Relaxed structures from a DFT study of C2H2 adsorbed on Ir(111) precovered with 23.3 B per nm²

They can include metastable forms and reference structures, such as a clean host or a free molecule. Learned potentials proposed many of the starting structures, and made any amorphous part.

A slab (B24C2H2Ir96), relaxed in rev-vdW-DF2 with the first 64 atoms held:
124
Lattice="10.9144 0 0 -5.4572 9.4522 0 0 0 27.5" pbc="T T F"
Ir 1.364 0.788 6
Ir 4.093 0.788 6
Ir 6.822 0.788 6
Ir 9.55 0.788 6
Ir 0 3.151 6
Ir 2.729 3.151 6
Ir 5.457 3.151 6
Ir 8.186 3.151 6
Ir -1.364 5.514 6
Ir 1.364 5.514 6
Ir 4.093 5.514 6
Ir 6.822 5.514 6
Ir -2.729 7.877 6
Ir 0 7.877 6
Ir 2.729 7.877 6
Ir 5.457 7.877 6
Ir 0 0 8.228
Ir 2.729 0 8.228
Ir 5.457 0 8.228
Ir 8.186 0 8.228
Ir -1.364 2.363 8.228
Ir 1.364 2.363 8.228
Ir 4.093 2.363 8.228
Ir 6.822 2.363 8.228
Ir -2.729 4.726 8.228
Ir 0 4.726 8.228
Ir 2.729 4.726 8.228
Ir 5.457 4.726 8.228
Ir -4.093 7.089 8.228
Ir -1.364 7.089 8.228
Ir 1.364 7.089 8.228
Ir 4.093 7.089 8.228
Ir 0 1.575 10.456
Ir 2.729 1.575 10.456
Ir 5.457 1.575 10.456
Ir 8.186 1.575 10.456
Ir -1.364 3.938 10.456
Ir 1.364 3.938 10.456
Ir 4.093 3.938 10.456
Ir 6.822 3.938 10.456
Ir -2.729 6.301 10.456
Ir 0 6.301 10.456
Ir 2.729 6.301 10.456
Ir 5.457 6.301 10.456
Ir -4.093 8.665 10.456
Ir -1.364 8.665 10.456
Ir 1.364 8.665 10.456
Ir 4.093 8.665 10.456
Ir 1.364 0.788 12.684
Ir 4.093 0.788 12.684
Ir 6.822 0.788 12.684
Ir 9.55 0.788 12.684
Ir 0 3.151 12.684
Ir 2.729 3.151 12.684
Ir 5.457 3.151 12.684
Ir 8.186 3.151 12.684
Ir -1.364 5.514 12.684
Ir 1.364 5.514 12.684
Ir 4.093 5.514 12.684
Ir 6.822 5.514 12.684
Ir -2.729 7.877 12.684
Ir 0 7.877 12.684
Ir 2.729 7.877 12.684
Ir 5.457 7.877 12.684
Ir 2.739 0.002 14.903
Ir 1.373 2.376 14.894
Ir 4.098 2.357 14.875
Ir 6.827 2.368 14.948
Ir 9.537 2.361 14.899
Ir 0.003 4.735 14.891
Ir 2.722 4.738 14.863
Ir 5.461 4.724 14.857
Ir 8.167 4.715 14.878
Ir -1.345 7.095 14.921
Ir 4.113 7.096 14.912
Ir 6.818 7.093 14.877
Ir -5.452 9.444 14.899
Ir 0.009 9.443 14.912
Ir 2.715 9.449 14.889
Ir 1.356 7.084 14.955
Ir 4.089 3.946 17.022
Ir -2.723 6.329 17.046
Ir -0.005 1.565 17.093
Ir -1.3 3.889 17.142
Ir 5.444 1.53 17.248
Ir 8.187 1.537 17.183
Ir 2.695 1.604 17.23
Ir 1.393 3.932 17.213
Ir 2.818 6.288 17.243
Ir 5.499 6.302 17.173
Ir -4.12 8.622 17.152
Ir 1.331 8.646 17.247
Ir 4.124 8.609 17.216
Ir -1.374 8.67 17.317
Ir 6.878 3.908 17.396
Ir 0.015 6.3 17.481
B -2.569 4.835 18.507
B 1.367 0.86 18.737
B 9.531 0.932 18.721
B 5.364 3.068 18.663
B 5.443 4.705 18.84
B 2.643 4.754 18.836
B 2.795 9.291 18.753
B 3.989 1.967 18.933
B 0.004 3.493 18.91
B -2.591 7.82 18.94
B 3.022 0.298 19
B -0.885 4.974 19.015
B 0.878 5.002 19.045
B -1.819 6.384 19.002
B 4.761 0.419 19.079
B 1.81 6.44 19.078
B 3.491 7.637 19.1
B 5.3 6.29 19.212
B 0.026 1.898 19.294
B 3.947 3.742 19.259
B -3.91 8.732 19.401
B 0.608 8.987 19.351
B 1.88 8.081 19.559
B -0.118 0.469 19.944
C 4.725 7.349 20.147
C 5.713 8.53 20.435
H 4.358 6.935 21.102
H -4.821 8.468 21.466

A slab (B24C2H2Ir96), relaxed in rev-vdW-DF2 with the first 64 atoms held:
124
Lattice="10.9144 0 0 -5.4572 9.4522 0 0 0 27.5" pbc="T T F"
Ir 1.364 0.788 6
Ir 4.093 0.788 6
Ir 6.822 0.788 6
Ir 9.55 0.788 6
Ir 0 3.151 6
Ir 2.729 3.151 6
Ir 5.457 3.151 6
Ir 8.186 3.151 6
Ir -1.364 5.514 6
Ir 1.364 5.514 6
Ir 4.093 5.514 6
Ir 6.822 5.514 6
Ir -2.729 7.877 6
Ir 0 7.877 6
Ir 2.729 7.877 6
Ir 5.457 7.877 6
Ir 0 0 8.228
Ir 2.729 0 8.228
Ir 5.457 0 8.228
Ir 8.186 0 8.228
Ir -1.364 2.363 8.228
Ir 1.364 2.363 8.228
Ir 4.093 2.363 8.228
Ir 6.822 2.363 8.228
Ir -2.729 4.726 8.228
Ir 0 4.726 8.228
Ir 2.729 4.726 8.228
Ir 5.457 4.726 8.228
Ir -4.093 7.089 8.228
Ir -1.364 7.089 8.228
Ir 1.364 7.089 8.228
Ir 4.093 7.089 8.228
Ir 0 1.575 10.456
Ir 2.729 1.575 10.456
Ir 5.457 1.575 10.456
Ir 8.186 1.575 10.456
Ir -1.364 3.938 10.456
Ir 1.364 3.938 10.456
Ir 4.093 3.938 10.456
Ir 6.822 3.938 10.456
Ir -2.729 6.301 10.456
Ir 0 6.301 10.456
Ir 2.729 6.301 10.456
Ir 5.457 6.301 10.456
Ir -4.093 8.665 10.456
Ir -1.364 8.665 10.456
Ir 1.364 8.665 10.456
Ir 4.093 8.665 10.456
Ir 1.364 0.788 12.684
Ir 4.093 0.788 12.684
Ir 6.822 0.788 12.684
Ir 9.55 0.788 12.684
Ir 0 3.151 12.684
Ir 2.729 3.151 12.684
Ir 5.457 3.151 12.684
Ir 8.186 3.151 12.684
Ir -1.364 5.514 12.684
Ir 1.364 5.514 12.684
Ir 4.093 5.514 12.684
Ir 6.822 5.514 12.684
Ir -2.729 7.877 12.684
Ir 0 7.877 12.684
Ir 2.729 7.877 12.684
Ir 5.457 7.877 12.684
Ir 4.11 2.346 14.848
Ir 2.726 4.739 14.839
Ir 5.479 4.732 14.845
Ir 8.172 0.006 14.9
Ir 1.373 2.366 14.871
Ir 6.841 2.373 14.935
Ir 9.539 2.371 14.89
Ir -2.729 4.73 14.926
Ir -0.004 4.739 14.912
Ir -4.081 7.085 14.915
Ir 1.357 7.089 14.915
Ir 4.111 7.097 14.909
Ir -2.716 9.436 14.916
Ir 0.008 9.44 14.933
Ir -5.455 9.451 14.874
Ir -1.348 7.083 14.975
Ir 0.019 1.593 17.036
Ir 4.076 3.947 16.972
Ir 2.741 1.598 17.091
Ir 8.171 1.555 17.194
Ir -1.351 3.887 17.211
Ir 1.408 3.881 17.18
Ir 2.746 6.268 17.16
Ir 5.452 6.332 17.183
Ir 1.308 8.643 17.228
Ir 4.097 8.623 17.236
Ir -4.105 8.682 17.166
Ir 5.47 1.559 17.252
Ir 6.85 3.934 17.331
Ir -2.756 6.353 17.284
Ir -1.397 8.713 17.418
Ir 0.022 6.222 17.523
B 5.303 4.836 18.58
B 9.5 0.902 18.739
B 5.406 3.161 18.682
B -2.719 4.763 18.695
B 2.677 9.302 18.749
B 0.119 3.136 18.805
B 2.619 4.768 18.843
B -1.354 7.129 18.797
B 4.027 2.116 18.858
B 3.06 0.668 19.016
B 0.896 4.838 19.044
B 1.712 6.397 19.02
B 3.277 7.434 19.015
B 4.927 7.372 19.023
B 5.436 9.297 18.957
B 4.761 0.49 19.09
B 4.002 3.882 19.247
B -0.773 4.596 19.183
B 0.144 1.509 19.276
B 1.494 0.317 19.435
B -3.193 7.084 19.356
B -4.478 8.082 19.447
B 0.603 9.047 19.37
B 1.821 8.06 19.572
C -1.995 5.107 20.052
C -1.949 6.659 20.175
H -2.243 4.558 20.969
H -1.687 7.104 21.141

A slab (B24C2H2Ir96), relaxed in rev-vdW-DF2 with the first 64 atoms held:
124
Lattice="10.9144 0 0 -5.4572 9.4522 0 0 0 27.5" pbc="T T F"
Ir 1.364 0.788 6
Ir 4.093 0.788 6
Ir 6.822 0.788 6
Ir 9.55 0.788 6
Ir 0 3.151 6
Ir 2.729 3.151 6
Ir 5.457 3.151 6
Ir 8.186 3.151 6
Ir -1.364 5.514 6
Ir 1.364 5.514 6
Ir 4.093 5.514 6
Ir 6.822 5.514 6
Ir -2.729 7.877 6
Ir 0 7.877 6
Ir 2.729 7.877 6
Ir 5.457 7.877 6
Ir 0 0 8.228
Ir 2.729 0 8.228
Ir 5.457 0 8.228
Ir 8.186 0 8.228
Ir -1.364 2.363 8.228
Ir 1.364 2.363 8.228
Ir 4.093 2.363 8.228
Ir 6.822 2.363 8.228
Ir -2.729 4.726 8.228
Ir 0 4.726 8.228
Ir 2.729 4.726 8.228
Ir 5.457 4.726 8.228
Ir -4.093 7.089 8.228
Ir -1.364 7.089 8.228
Ir 1.364 7.089 8.228
Ir 4.093 7.089 8.228
Ir 0 1.575 10.456
Ir 2.729 1.575 10.456
Ir 5.457 1.575 10.456
Ir 8.186 1.575 10.456
Ir -1.364 3.938 10.456
Ir 1.364 3.938 10.456
Ir 4.093 3.938 10.456
Ir 6.822 3.938 10.456
Ir -2.729 6.301 10.456
Ir 0 6.301 10.456
Ir 2.729 6.301 10.456
Ir 5.457 6.301 10.456
Ir -4.093 8.665 10.456
Ir -1.364 8.665 10.456
Ir 1.364 8.665 10.456
Ir 4.093 8.665 10.456
Ir 1.364 0.788 12.684
Ir 4.093 0.788 12.684
Ir 6.822 0.788 12.684
Ir 9.55 0.788 12.684
Ir 0 3.151 12.684
Ir 2.729 3.151 12.684
Ir 5.457 3.151 12.684
Ir 8.186 3.151 12.684
Ir -1.364 5.514 12.684
Ir 1.364 5.514 12.684
Ir 4.093 5.514 12.684
Ir 6.822 5.514 12.684
Ir -2.729 7.877 12.684
Ir 0 7.877 12.684
Ir 2.729 7.877 12.684
Ir 5.457 7.877 12.684
Ir 4.102 2.354 14.848
Ir 2.726 4.733 14.847
Ir 8.175 0 14.901
Ir 1.368 2.362 14.881
Ir 6.838 2.374 14.924
Ir 9.54 2.367 14.896
Ir -0.001 4.728 14.906
Ir 5.474 4.743 14.868
Ir 8.185 4.72 14.91
Ir -4.069 7.083 14.902
Ir -1.337 7.083 14.943
Ir 1.357 7.085 14.919
Ir 4.105 7.097 14.909
Ir -2.713 9.442 14.91
Ir 0.012 9.443 14.924
Ir 5.456 9.443 14.867
Ir 4.067 3.942 16.982
Ir -0.003 1.584 17.057
Ir 2.718 1.597 17.133
Ir 8.172 1.548 17.171
Ir 5.48 1.575 17.225
Ir -1.372 3.879 17.22
Ir 1.381 3.87 17.21
Ir 2.742 6.257 17.18
Ir -2.683 6.364 17.16
Ir 1.317 8.646 17.227
Ir -4.075 8.681 17.215
Ir 6.854 3.943 17.349
Ir 5.462 6.334 17.265
Ir 4.098 8.617 17.253
Ir -1.369 8.742 17.367
Ir 0.038 6.219 17.487
B 5.296 4.801 18.585
B 5.427 3.149 18.697
B -2.707 4.869 18.652
B 9.486 0.837 18.752
B 0.044 3.117 18.829
B -1.292 7.236 18.762
B 2.646 9.287 18.772
B 4.059 2.126 18.851
B 2.591 4.745 18.855
B 5.54 9.117 18.91
B 1.536 0.635 18.97
B 3.141 0.643 19.031
B 1.672 6.373 19.033
B 3.189 7.416 19.039
B 6.446 7.368 18.962
B 4.803 0.515 19.067
B -0.847 4.639 19.144
B 0.843 4.833 19.058
B 4.795 7.447 19.083
B 0.043 1.44 19.296
B 3.997 3.871 19.251
B -3.051 6.621 19.369
B 0.627 9.079 19.375
B 1.774 8.042 19.594
C -2.006 5.3 20.088
C -1.736 6.821 20.161
H -2.321 4.792 21.004
H -1.666 7.337 21.117

A slab (B24Ir96), relaxed in rev-vdW-DF2 with the first 64 atoms held:
120
Lattice="10.9144 0 0 -5.4572 9.4522 0 0 0 27.5" pbc="T T F"
Ir 1.364 0.788 6
Ir 4.093 0.788 6
Ir 6.822 0.788 6
Ir 9.55 0.788 6
Ir 0 3.151 6
Ir 2.729 3.151 6
Ir 5.457 3.151 6
Ir 8.186 3.151 6
Ir -1.364 5.514 6
Ir 1.364 5.514 6
Ir 4.093 5.514 6
Ir 6.822 5.514 6
Ir -2.729 7.877 6
Ir 0 7.877 6
Ir 2.729 7.877 6
Ir 5.457 7.877 6
Ir 0 0 8.228
Ir 2.729 0 8.228
Ir 5.457 0 8.228
Ir 8.186 0 8.228
Ir -1.364 2.363 8.228
Ir 1.364 2.363 8.228
Ir 4.093 2.363 8.228
Ir 6.822 2.363 8.228
Ir -2.729 4.726 8.228
Ir 0 4.726 8.228
Ir 2.729 4.726 8.228
Ir 5.457 4.726 8.228
Ir -4.093 7.089 8.228
Ir -1.364 7.089 8.228
Ir 1.364 7.089 8.228
Ir 4.093 7.089 8.228
Ir 0 1.575 10.456
Ir 2.729 1.575 10.456
Ir 5.457 1.575 10.456
Ir 8.186 1.575 10.456
Ir -1.364 3.938 10.456
Ir 1.364 3.938 10.456
Ir 4.093 3.938 10.456
Ir 6.822 3.938 10.456
Ir -2.729 6.301 10.456
Ir 0 6.301 10.456
Ir 2.729 6.301 10.456
Ir 5.457 6.301 10.456
Ir -4.093 8.665 10.456
Ir -1.364 8.665 10.456
Ir 1.364 8.665 10.456
Ir 4.093 8.665 10.456
Ir 1.364 0.788 12.684
Ir 4.093 0.788 12.684
Ir 6.822 0.788 12.684
Ir 9.55 0.788 12.684
Ir 0 3.151 12.684
Ir 2.729 3.151 12.684
Ir 5.457 3.151 12.684
Ir 8.186 3.151 12.684
Ir -1.364 5.514 12.684
Ir 1.364 5.514 12.684
Ir 4.093 5.514 12.684
Ir 6.822 5.514 12.684
Ir -2.729 7.877 12.684
Ir 0 7.877 12.684
Ir 2.729 7.877 12.684
Ir 5.457 7.877 12.684
Ir 1.372 2.366 14.883
Ir 4.104 2.354 14.851
Ir 6.84 2.376 14.933
Ir 9.546 2.366 14.897
Ir -0.001 4.733 14.916
Ir 2.723 4.735 14.855
Ir 5.468 4.741 14.869
Ir 8.181 4.718 14.885
Ir -4.082 7.087 14.889
Ir -1.346 7.091 14.922
Ir 1.355 7.085 14.932
Ir 4.104 7.098 14.918
Ir -2.713 9.447 14.911
Ir 0.017 9.442 14.922
Ir 5.455 9.444 14.867
Ir 2.721 9.45 14.903
Ir 4.073 3.94 16.987
Ir 0.008 1.575 17.054
Ir 2.722 1.596 17.139
Ir -2.712 6.328 17.066
Ir 8.177 1.538 17.185
Ir 5.486 1.57 17.227
Ir -1.383 3.865 17.201
Ir 1.38 3.884 17.23
Ir 2.752 6.252 17.208
Ir 1.328 8.639 17.224
Ir -4.056 8.666 17.215
Ir 5.48 6.322 17.288
Ir 4.119 8.601 17.264
Ir -1.37 8.727 17.346
Ir 6.868 3.933 17.364
Ir 0.011 6.243 17.527
B 5.307 4.791 18.607
B 9.51 0.841 18.742
B 5.429 3.143 18.706
B -2.623 4.856 18.697
B -1.481 7.164 18.7
B 0.06 3.118 18.828
B 2.667 9.281 18.762
B 4.075 2.106 18.858
B 2.569 4.74 18.883
B 5.566 9.124 18.924
B 1.556 0.632 18.967
B 3.159 0.626 19.029
B 6.571 7.301 18.982
B 4.82 0.481 19.053
B -0.906 4.672 19.058
B 0.788 4.857 19.091
B 1.684 6.375 19.057
B 3.254 7.411 19.054
B 4.879 7.452 19.115
B 0.062 1.446 19.295
B 3.99 3.862 19.252
B -2.862 6.534 19.301
B 0.652 9.051 19.37
B 1.823 8.039 19.61
